Relaxed structures from a DFT study of SiMe3(NMe2) adsorbed on bare Ir(111)

They can include metastable forms and reference structures, such as a clean host or a free molecule. Learned potentials proposed many of the starting structures, and made any amorphous part.

A slab (C5H15Ir64NSi), relaxed in r2SCAN+rVV10 with the first 32 atoms held:
86
Lattice="10.8437 0 0 -5.4218 9.3909 0 0 0 28" pbc="T T F"
Ir 0 1.565 5
Ir 2.711 1.565 5
Ir 5.422 1.565 5
Ir 8.133 1.565 5
Ir -1.355 3.913 5
Ir 1.355 3.913 5
Ir 4.066 3.913 5
Ir 6.777 3.913 5
Ir -2.711 6.261 5
Ir 0 6.261 5
Ir 2.711 6.261 5
Ir 5.422 6.261 5
Ir -4.066 8.608 5
Ir -1.355 8.608 5
Ir 1.355 8.608 5
Ir 4.066 8.608 5
Ir 1.355 0.783 7.213
Ir 4.066 0.783 7.213
Ir 6.777 0.783 7.213
Ir 9.488 0.783 7.213
Ir 0 3.13 7.213
Ir 2.711 3.13 7.213
Ir 5.422 3.13 7.213
Ir 8.133 3.13 7.213
Ir -1.355 5.478 7.213
Ir 1.355 5.478 7.213
Ir 4.066 5.478 7.213
Ir 6.777 5.478 7.213
Ir -2.711 7.826 7.213
Ir 0 7.826 7.213
Ir 2.711 7.826 7.213
Ir 5.422 7.826 7.213
Ir -1.348 2.349 9.389
Ir 4.072 2.346 9.389
Ir 6.784 2.346 9.388
Ir 1.36 2.35 9.39
Ir -2.701 4.695 9.388
Ir 0.006 4.708 9.424
Ir 2.713 4.695 9.388
Ir 5.427 4.694 9.387
Ir -4.058 7.04 9.389
Ir -1.338 7.032 9.417
Ir 1.348 7.032 9.418
Ir 4.07 7.04 9.388
Ir -5.415 9.388 9.381
Ir -2.704 9.386 9.386
Ir 0.006 9.383 9.389
Ir 2.717 9.386 9.384
Ir 1.365 8.628 11.548
Ir 0.006 1.554 11.557
Ir 2.716 1.563 11.559
Ir 5.428 1.569 11.562
Ir 8.137 1.563 11.561
Ir -1.363 3.906 11.56
Ir 1.371 3.901 11.563
Ir 4.076 3.909 11.562
Ir 6.777 3.908 11.56
Ir -2.729 6.251 11.557
Ir 2.741 6.252 11.556
Ir 5.426 6.261 11.563
Ir -4.066 8.608 11.56
Ir -1.357 8.63 11.551
Ir 4.074 8.608 11.559
Ir 0.008 6.26 11.742
H -1.512 3.363 13.917
H 1.556 3.381 13.916
H -1.169 8.267 13.917
H 1.185 8.268 13.913
N 0.009 6.507 14.046
H -2.1 6.782 14.183
H 2.117 6.787 14.186
C -1.179 7.303 14.447
C 1.194 7.307 14.446
C -1.528 3.973 14.829
C 1.562 3.984 14.834
H -2.446 4.563 14.812
H 2.476 4.58 14.83
Si 0.013 4.976 15.078
H -1.157 7.513 15.521
H 1.17 7.521 15.52
H -1.598 3.27 15.667
H 1.629 3.274 15.666
C 0.009 5.514 16.878
H -0.883 6.069 17.173
H 0.888 6.088 17.173
H 0.019 4.594 17.471

A slab (C5H15Ir64NSi), relaxed in r2SCAN+rVV10 with the first 32 atoms held:
86
Lattice="10.8437 0 0 -5.4218 9.3909 0 0 0 28" pbc="T T F"
Ir 0 1.565 5
Ir 2.711 1.565 5
Ir 5.422 1.565 5
Ir 8.133 1.565 5
Ir -1.355 3.913 5
Ir 1.355 3.913 5
Ir 4.066 3.913 5
Ir 6.777 3.913 5
Ir -2.711 6.261 5
Ir 0 6.261 5
Ir 2.711 6.261 5
Ir 5.422 6.261 5
Ir -4.066 8.608 5
Ir -1.355 8.608 5
Ir 1.355 8.608 5
Ir 4.066 8.608 5
Ir 1.355 0.783 7.213
Ir 4.066 0.783 7.213
Ir 6.777 0.783 7.213
Ir 9.488 0.783 7.213
Ir 0 3.13 7.213
Ir 2.711 3.13 7.213
Ir 5.422 3.13 7.213
Ir 8.133 3.13 7.213
Ir -1.355 5.478 7.213
Ir 1.355 5.478 7.213
Ir 4.066 5.478 7.213
Ir 6.777 5.478 7.213
Ir -2.711 7.826 7.213
Ir 0 7.826 7.213
Ir 2.711 7.826 7.213
Ir 5.422 7.826 7.213
Ir 5.427 0.013 9.421
Ir 8.133 0 9.393
Ir -1.354 2.344 9.389
Ir 1.364 2.344 9.387
Ir 4.083 2.338 9.413
Ir 6.769 2.337 9.422
Ir -2.706 4.69 9.386
Ir 0.006 4.692 9.384
Ir 2.718 4.69 9.387
Ir 5.428 4.69 9.386
Ir -4.06 7.04 9.387
Ir -1.348 7.042 9.386
Ir 1.359 7.044 9.389
Ir 4.071 7.04 9.387
Ir -5.417 9.388 9.388
Ir -2.703 9.388 9.386
Ir 0.004 1.563 11.559
Ir 2.692 1.56 11.55
Ir 8.151 1.562 11.563
Ir -1.348 3.916 11.559
Ir 1.353 3.914 11.562
Ir 4.061 3.932 11.55
Ir 6.79 3.926 11.553
Ir -2.707 6.259 11.566
Ir 0.001 6.253 11.559
Ir 2.715 6.258 11.558
Ir 5.428 6.264 11.559
Ir -4.066 8.602 11.56
Ir -1.36 8.59 11.553
Ir 1.367 8.595 11.563
Ir 4.079 8.601 11.562
Ir 5.424 1.564 11.747
H 3.096 1.537 13.912
H 8.691 1.48 13.921
H 4.267 3.584 13.914
H 1.771 8.195 13.917
N 5.21 1.687 14.046
H 6.017 3.654 14.184
H -1.498 9.384 14.186
C 3.928 1.053 14.446
C 5.107 3.113 14.445
C 8.169 1.78 14.839
H 8.107 2.869 14.839
H 0.254 7.98 14.796
C 1.223 8.482 14.824
Si 6.539 0.927 15.077
H 3.754 1.181 15.52
H 4.911 3.199 15.52
H 8.817 1.482 15.671
H 1.789 8.069 15.667
C 6.064 1.182 16.878
H 5.145 0.671 17.168
H 5.988 2.228 17.177
H 6.871 0.741 17.471

A slab (C5H15Ir64NSi), relaxed in rev-vdW-DF2 with the first 32 atoms held:
86
Lattice="10.9141 0 0 -5.4571 9.4519 0 0 0 28.182" pbc="T T F"
Ir 0 1.575 5.033
Ir 2.729 1.575 5.033
Ir 5.457 1.575 5.033
Ir 8.186 1.575 5.033
Ir -1.364 3.938 5.033
Ir 1.364 3.938 5.033
Ir 4.092 3.938 5.033
Ir 6.821 3.938 5.033
Ir -2.729 6.302 5.033
Ir 0 6.302 5.033
Ir 2.729 6.302 5.033
Ir 5.457 6.302 5.033
Ir -4.092 8.664 5.033
Ir -1.364 8.664 5.033
Ir 1.364 8.664 5.033
Ir 4.092 8.664 5.033
Ir 1.364 0.788 7.26
Ir 4.092 0.788 7.26
Ir 6.821 0.788 7.26
Ir 9.55 0.788 7.26
Ir 0 3.15 7.26
Ir 2.729 3.15 7.26
Ir 5.457 3.15 7.26
Ir 8.186 3.15 7.26
Ir -1.364 5.514 7.26
Ir 1.364 5.514 7.26
Ir 4.092 5.514 7.26
Ir 6.821 5.514 7.26
Ir -2.729 7.877 7.26
Ir 0 7.877 7.26
Ir 2.729 7.877 7.26
Ir 5.457 7.877 7.26
Ir 1.371 2.36 9.448
Ir -2.724 4.721 9.447
Ir 0.005 4.723 9.445
Ir 2.734 4.721 9.448
Ir 5.462 4.721 9.448
Ir -4.088 7.086 9.449
Ir -1.358 7.088 9.447
Ir 1.367 7.09 9.45
Ir 4.097 7.087 9.449
Ir -5.453 9.45 9.449
Ir -2.722 9.45 9.448
Ir 5.461 0.013 9.482
Ir 8.185 0 9.453
Ir 4.11 2.353 9.475
Ir 6.811 2.353 9.482
Ir 9.55 2.36 9.45
Ir 0.003 1.574 11.634
Ir 2.709 1.572 11.626
Ir 8.203 1.572 11.637
Ir -1.359 3.942 11.635
Ir 1.362 3.94 11.638
Ir 4.086 3.957 11.626
Ir 6.833 3.951 11.628
Ir -2.726 6.3 11.641
Ir 0 6.294 11.634
Ir 2.732 6.299 11.633
Ir 5.462 6.305 11.635
Ir -1.37 8.648 11.629
Ir -4.093 8.658 11.636
Ir 1.376 8.651 11.636
Ir 4.104 8.658 11.638
Ir 5.46 1.572 11.819
H 3.126 1.578 13.997
H 8.67 1.572 14.006
H 4.348 3.62 14.012
H 1.685 8.224 13.999
N 5.249 1.694 14.165
H 3.931 0.015 14.305
H 6.111 3.649 14.283
C 3.948 1.085 14.554
C 5.181 3.13 14.553
C 1.19 8.51 14.946
C 8.21 1.746 14.997
H 0.208 8.015 14.97
Si 6.564 0.9 15.215
H 8.167 2.834 15.155
H 3.756 1.229 15.632
H 4.988 3.234 15.635
H 8.905 1.321 15.742
H 1.804 8.084 15.759
C 6.066 1.146 17.021
H 5.14 0.622 17.296
H 5.974 2.199 17.321
H 6.875 0.709 17.629

A slab (C5H15Ir64NSi), relaxed in vdW-DF2 with the first 32 atoms held:
86
Lattice="11.2731 0 0 -5.6365 9.7628 0 0 0 29.1088" pbc="T T F"
Ir 0 1.627 5.198
Ir 2.818 1.627 5.198
Ir 5.637 1.627 5.198
Ir 8.455 1.627 5.198
Ir -1.409 4.068 5.198
Ir 1.409 4.068 5.198
Ir 4.227 4.068 5.198
Ir 7.045 4.068 5.198
Ir -2.818 6.509 5.198
Ir 0 6.509 5.198
Ir 2.818 6.509 5.198
Ir 5.637 6.509 5.198
Ir -4.227 8.949 5.198
Ir -1.409 8.949 5.198
Ir 1.409 8.949 5.198
Ir 4.227 8.949 5.198
Ir 1.409 0.814 7.499
Ir 4.227 0.814 7.499
Ir 7.045 0.814 7.499
Ir 9.864 0.814 7.499
Ir 0 3.254 7.499
Ir 2.818 3.254 7.499
Ir 5.637 3.254 7.499
Ir 8.455 3.254 7.499
Ir -1.409 5.695 7.499
Ir 1.409 5.695 7.499
Ir 4.227 5.695 7.499
Ir 7.045 5.695 7.499
Ir -2.818 8.136 7.499
Ir 0 8.136 7.499
Ir 2.818 8.136 7.499
Ir 5.637 8.136 7.499
Ir 0.001 -0.001 9.759
Ir 2.82 0 9.758
Ir 5.637 0.005 9.771
Ir 8.454 0.001 9.759
Ir -1.408 2.44 9.758
Ir 1.411 2.441 9.757
Ir 4.235 2.437 9.772
Ir 7.042 2.438 9.771
Ir -2.815 4.881 9.756
Ir 0.002 4.881 9.756
Ir 2.819 4.881 9.756
Ir 5.638 4.88 9.757
Ir -4.225 7.322 9.758
Ir -1.407 7.321 9.756
Ir 1.41 7.322 9.757
Ir 4.229 7.322 9.758
Ir 0.003 1.627 12.021
Ir 2.81 1.626 12.017
Ir 8.464 1.627 12.019
Ir -1.407 4.07 12.02
Ir 1.409 4.069 12.021
Ir 4.225 4.078 12.015
Ir 7.053 4.075 12.014
Ir -2.816 6.508 12.024
Ir 0 6.506 12.02
Ir 2.821 6.508 12.021
Ir 5.639 6.511 12.021
Ir -4.227 8.948 12.022
Ir -1.413 8.942 12.017
Ir 1.415 8.942 12.018
Ir 4.232 8.947 12.023
Ir 5.64 1.627 12.079
H 8.542 1.716 14.71
H 3.298 1.77 14.746
H 4.618 3.773 14.745
H 1.187 8.741 14.717
H 6.324 3.746 15.2
H 3.977 0.23 15.284
N 5.357 1.85 15.259
C 5.345 3.325 15.431
C 3.991 1.306 15.458
C 8.324 1.761 15.783
C 0.984 8.923 15.777
H 0.03 8.447 16.018
H 8.401 2.806 16.093
Si 6.65 0.998 16.188
H 9.114 1.204 16.298
H 1.763 8.41 16.351
H 3.612 1.512 16.471
H 5.059 3.617 16.454
C 6.31 1.219 18.045
H 5.348 0.788 18.338
H 6.309 2.273 18.337
H 7.086 0.717 18.63
